Relaxed structures: I4/mmm In(001) on Pnma Cd2GeAs4(001)

5 cells of In(001) on 1 of Cd2GeAs4(001), with [2-10] along [100]; the film is strained by +0.3% and −2.2% in the plane and +2.4% along its normal. The learned potential PET-MAD placed the film on the substrate, for up to three pairs of terminations. DFT then relaxed up to 6 Å on each side of the interface, with the rest of the substrate held and the rest of the film rigid, and the same atoms of each slab alone.

The interface (As32Cd16Ge8In25), relaxed in r2SCAN+rVV10:
81
Lattice="7.2303 0 0 0 7.4164 0 0 0 50.4" pbc="T T F"
As 0.278 3.783 7.458
As 0.272 7.347 7.455
Cd 2.626 0.001 8.591
Cd 2.626 3.703 8.601
Ge 6.765 1.857 8.763
As 6.484 5.564 8.802
As 4.38 1.853 9.336
As 2.921 5.564 10.507
As 0.808 1.851 10.882
Ge 0.538 5.564 10.914
Cd 4.308 0.211 11.536
Cd 4.314 3.505 11.534
As 6.898 0.083 12.111
As 6.901 3.625 12.108
As 3.29 0.098 13.989
As 3.29 3.61 13.989
Cd 0.666 0.19 14.562
Cd 0.666 3.518 14.562
As 4.443 1.854 15.236
Ge 4.191 5.562 15.165
As 6.555 5.562 15.704
As 0.675 1.854 16.73
As 2.787 5.562 17.198
Ge 3.039 1.854 17.269
Cd 6.564 3.898 17.873
Cd 6.564 7.226 17.873
As 3.94 3.806 18.445
As 3.94 7.318 18.445
As 0.325 3.806 20.354
As 0.325 7.318 20.354
Cd 2.949 3.898 20.927
Cd 2.949 7.226 20.927
Ge 6.654 1.854 21.53
As 6.402 5.562 21.601
As 4.29 1.854 22.069
As 2.94 5.562 23.095
As 0.828 1.854 23.564
Ge 0.576 5.562 23.634
Cd 4.281 0.19 24.238
Cd 4.281 3.518 24.238
As 6.905 0.098 24.81
As 6.905 3.61 24.81
As 3.235 0.073 26.666
As 3.246 3.601 26.7
Cd 0.614 0.203 27.307
Cd 0.612 3.531 27.33
As 4.448 1.817 27.849
Ge 4.175 5.561 27.864
As 6.524 5.593 28.46
As 0.669 1.811 29.52
Ge 3.083 1.81 29.873
As 2.792 5.574 29.909
Cd 6.693 3.932 30.667
Cd 6.661 7.126 30.838
As 3.963 3.749 31.06
As 3.881 7.341 31.248
In 1.625 0.457 33.029
In 0.148 5.245 33.147
In 2.47 3.411 33.34
In 5.734 2.308 33.636
In 4.565 5.855 34.078
In 2.027 6.202 35.809
In 1.078 1.802 35.965
In 5.49 0.474 36.129
In 3.739 3.342 36.173
In 6.616 4.579 36.171
In 1.736 0.372 38.853
In 4.628 1.856 38.853
In 0.29 3.339 38.853
In 3.182 4.822 38.853
In 6.074 6.306 38.853
In 6.798 1.107 41.229
In 2.46 2.59 41.229
In 5.352 4.074 41.229
In 1.014 5.557 41.229
In 3.906 7.04 41.229
In 1.737 0.371 43.621
In 4.629 1.854 43.621
In 0.291 3.337 43.621
In 3.183 4.821 43.621
In 6.075 6.304 43.621

The strained slab of I4/mmm In(001) alone (In25), relaxed in r2SCAN+rVV10:
25
Lattice="7.2303 0 0 0 7.4164 0 0 0 23.04" pbc="T T F"
In 2.845 0.963 6.416
In 5.738 2.446 6.416
In 1.399 3.929 6.416
In 4.291 5.412 6.416
In 7.183 6.896 6.416
In 5.015 0.22 8.914
In 0.676 1.704 8.914
In 3.569 3.187 8.914
In 6.461 4.67 8.914
In 2.123 6.153 8.914
In 2.845 0.964 11.52
In 5.737 2.448 11.52
In 1.399 3.931 11.52
In 4.291 5.414 11.52
In 7.183 6.897 11.52
In 5.014 0.215 13.895
In 0.676 1.699 13.895
In 3.568 3.182 13.895
In 6.46 4.665 13.895
In 2.122 6.149 13.895
In 2.846 0.962 16.288
In 5.738 2.446 16.288
In 1.4 3.929 16.288
In 4.292 5.412 16.288
In 7.184 6.896 16.288
